Relaxed structures: P-3m1 SrMg2Sb2(10-11) on Fd-3m Si(110)

2 cells of SrMg2Sb2(10-11) on 4 of Si(110), with [1-210] along [1-1-1]; the film is strained by +4.7% and −4.2% in the plane and +0.3% along its normal. The learned potential PET-MAD placed the film on the substrate, for up to three pairs of terminations. DFT then relaxed up to 6 Å on each side of the interface, with the rest of the substrate held and the rest of the film rigid, and the same atoms of each slab alone.

The interface (8 H, 28 Mg, 28 Sb, 96 Si and 14 Sr atoms), relaxed in r2SCAN+rVV10:
174
Lattice="7.6806 5.431 0 -7.6806 5.431 0 0 0 61.44" pbc="T T F"
H 0.008 2.223 6.963
H -5.749 4.58 6.963
H -1.909 4.58 6.963
H 1.932 4.58 6.963
H 5.772 4.58 6.963
H -3.832 7.654 6.963
H 0.008 7.654 6.963
H 3.848 7.654 6.963
Si 0.008 1.355 8.179
Si -5.753 5.451 8.178
Si -1.913 5.451 8.178
Si 1.927 5.451 8.178
Si 5.768 5.451 8.178
Si -3.832 6.786 8.179
Si 0.008 6.786 8.179
Si 3.849 6.786 8.179
Si -3.834 2.723 10.079
Si 0.006 2.723 10.079
Si 3.846 2.723 10.079
Si -5.754 4.077 10.077
Si -1.914 4.077 10.077
Si 1.927 4.077 10.077
Si 5.767 4.077 10.077
Si 0.006 8.154 10.079
Si 0.004 1.359 11.991
Si -5.758 5.435 11.992
Si -1.918 5.435 11.992
Si 1.922 5.435 11.992
Si 5.763 5.435 11.992
Si -3.836 6.79 11.991
Si 0.004 6.79 11.991
Si 3.844 6.79 11.991
Si -3.84 2.716 13.906
Si 0 2.716 13.906
Si 3.84 2.715 13.906
Si -5.76 4.073 13.906
Si -1.92 4.073 13.906
Si 1.92 4.073 13.906
Si 5.76 4.073 13.906
Si 0 8.146 13.906
Si 0 1.358 15.826
Si -5.76 5.431 15.826
Si -1.92 5.431 15.826
Si 1.92 5.431 15.826
Si 5.76 5.431 15.826
Si -3.84 6.789 15.826
Si 0 6.789 15.826
Si 3.84 6.789 15.826
Si -3.84 2.715 17.746
Si 0 2.716 17.746
Si 3.84 2.716 17.746
Si -5.76 4.073 17.746
Si -1.92 4.073 17.746
Si 1.92 4.073 17.746
Si 5.76 4.073 17.746
Si 0 8.146 17.746
Si 0 1.358 19.666
Si -5.76 5.431 19.666
Si -1.92 5.431 19.666
Si 1.92 5.431 19.666
Si 5.76 5.431 19.666
Si -3.84 6.789 19.666
Si 0 6.789 19.666
Si 3.84 6.789 19.666
Si -3.84 2.715 21.586
Si 0 2.716 21.586
Si 3.84 2.715 21.586
Si -5.76 4.073 21.586
Si -1.92 4.073 21.586
Si 1.92 4.073 21.586
Si 5.76 4.073 21.586
Si 0 8.146 21.586
Si 0 1.358 23.506
Si -5.76 5.431 23.506
Si -1.92 5.431 23.506
Si 1.92 5.431 23.506
Si 5.76 5.431 23.506
Si -3.84 6.789 23.506
Si 0 6.789 23.506
Si 3.84 6.789 23.506
Si -3.845 2.737 25.414
Si 3.822 2.752 25.386
Si -1.899 4.067 25.423
Si -1.909 9.488 25.396
Si 1.895 9.483 25.396
Si 0.008 2.702 25.461
Si 1.9 4.104 25.473
Si -0.001 8.117 25.494
Si -3.855 6.746 27.211
Si -5.765 5.397 27.31
Si 5.732 5.426 27.294
Si -1.909 5.473 27.31
Si 3.836 6.803 27.312
Si -0.009 1.335 27.405
Si 1.91 5.461 27.445
Si -0.001 6.82 27.515
Si 5.662 4.013 29.146
Si -5.686 4.061 29.233
Si -2.002 4.171 29.219
Si -3.814 7.981 29.158
Si -3.769 2.688 29.262
Si -0.076 2.829 29.299
Si 2.014 3.971 29.305
Si -0.024 8.327 29.438
Mg 4.968 5.96 30.638
Mg -5.357 6.389 30.566
Sb -0.432 1.753 31.675
Sb 2.651 4.721 31.759
Sr -0.718 5.046 32.035
Sr 2.766 7.932 32.147
Sb -0.443 8.287 32.151
Sb -3.927 5.436 32.684
Mg -3.248 8.142 32.828
Mg -6.752 5.25 33.155
Mg -1.364 2.136 34.498
Mg 2.382 4.821 34.622
Sb 3.513 7.293 35.337
Sb -0.37 4.593 35.386
Sr -0.082 7.823 35.596
Sr -3.83 5.094 35.787
Sb -7.373 5.62 35.909
Sb -3.533 8.336 35.909
Mg 1.334 2.686 36.711
Mg 5.175 5.401 36.711
Mg -0.692 4.931 38.172
Mg 3.148 7.647 38.172
Sb -3.504 4.71 38.972
Sb 0.336 7.426 38.972
Sr -7.015 5.21 39.254
Sr -3.175 7.925 39.254
Sb 0.995 2.999 39.538
Sb 4.835 5.715 39.538
Mg -1.818 2.78 40.34
Mg 2.022 5.496 40.34
Mg -3.845 5.026 41.801
Mg -0.004 7.741 41.801
Sb -6.657 4.805 42.602
Sb -2.816 7.52 42.602
Sr 1.353 2.589 42.883
Sr 5.193 5.305 42.883
Sb -2.158 3.094 43.168
Sb 1.683 5.81 43.168
Mg -1.131 5.591 43.97
Mg 2.71 8.306 43.97
Mg -6.997 5.121 45.431
Mg -3.157 7.836 45.431
Sb 1.712 2.184 46.231
Sb 5.552 4.9 46.231
Sr -1.8 2.684 46.513
Sr 2.041 5.399 46.513
Sb -1.47 5.904 46.797
Sb 2.37 8.62 46.797
Mg -4.283 5.685 47.599
Mg -0.443 8.401 47.599
Mg 1.371 2.5 49.06
Mg 5.211 5.215 49.06
Sb -1.441 2.279 49.861
Sb 2.399 4.994 49.861
Sr -1.068 5.494 50.152
Sr 2.772 8.209 50.152
Sb -4.612 6.021 50.429
Sb -0.772 8.736 50.429
Mg 0.242 0.378 51.244
Mg 4.082 3.094 51.244
Mg -1.791 2.704 52.652
Mg 2.049 5.42 52.652
Sb -0.724 5.138 53.547
Sb 3.116 7.854 53.547
Sr -4.204 5.599 53.701
Sr -0.364 8.315 53.701
Sb -0.086 0.659 54.093
Sb 3.755 3.374 54.093
Mg 0.965 3.151 54.459
Mg 4.806 5.867 54.459

The strained slab of P-3m1 SrMg2Sb2(10-11) alone (28 Mg, 28 Sb and 14 Sr atoms), relaxed in r2SCAN+rVV10:
70
Lattice="7.6806 5.431 0 -7.6806 5.431 0 0 0 38.4" pbc="T T F"
Mg 1.724 2.105 7.615
Mg 5.564 4.821 7.615
Sb -1.067 1.882 7.968
Sb 2.773 4.598 7.968
Sr -0.787 5.085 8.395
Sr 3.051 7.8 8.396
Sb -4.261 5.548 8.528
Sb -0.422 8.264 8.528
Mg -7.032 5.272 9.431
Mg -3.192 7.987 9.431
Mg -1.403 2.151 10.83
Mg 2.438 4.867 10.831
Sb -0.375 4.649 11.659
Sb 3.465 7.365 11.659
Sr -3.918 5.174 11.932
Sr -0.079 7.89 11.932
Sb 0.288 0.249 12.228
Sb 4.128 2.965 12.228
Mg 1.315 2.746 13.03
Mg 5.155 5.461 13.03
Mg -0.711 4.991 14.491
Mg 3.129 7.707 14.491
Sb -3.523 4.77 15.291
Sb 0.317 7.485 15.291
Sr -7.035 5.27 15.573
Sr -3.194 7.985 15.573
Sb 0.976 3.059 15.858
Sb 4.816 5.775 15.858
Mg -1.838 2.84 16.66
Mg 2.003 5.556 16.66
Mg -3.864 5.086 18.12
Mg -0.024 7.801 18.12
Sb -6.676 4.865 18.921
Sb -2.836 7.58 18.921
Sr 1.333 2.649 19.203
Sr 5.174 5.364 19.203
Sb -2.177 3.154 19.487
Sb 1.663 5.87 19.487
Mg -1.15 5.651 20.289
Mg 2.69 8.366 20.289
Mg -7.017 5.18 21.75
Mg -3.176 7.896 21.75
Sb 1.692 2.244 22.55
Sb 5.532 4.959 22.55
Sr -1.819 2.744 22.832
Sr 2.021 5.459 22.832
Sb -1.489 5.964 23.117
Sb 2.351 8.68 23.117
Mg -4.303 5.745 23.919
Mg -0.462 8.461 23.919
Mg 1.352 2.56 25.379
Mg 5.192 5.275 25.379
Sb -1.46 2.339 26.18
Sb 2.38 5.054 26.18
Sr -1.087 5.554 26.472
Sr 2.753 8.269 26.472
Sb -4.632 6.08 26.748
Sb -0.792 8.796 26.748
Mg 0.222 0.438 27.563
Mg 4.062 3.153 27.563
Mg -1.811 2.764 28.971
Mg 2.03 5.48 28.971
Sb -0.744 5.198 29.866
Sb 3.097 7.913 29.866
Sr -4.224 5.659 30.02
Sr -0.383 8.375 30.02
Sb -0.105 0.719 30.413
Sb 3.735 3.434 30.413
Mg 0.946 3.211 30.778
Mg 4.786 5.927 30.778
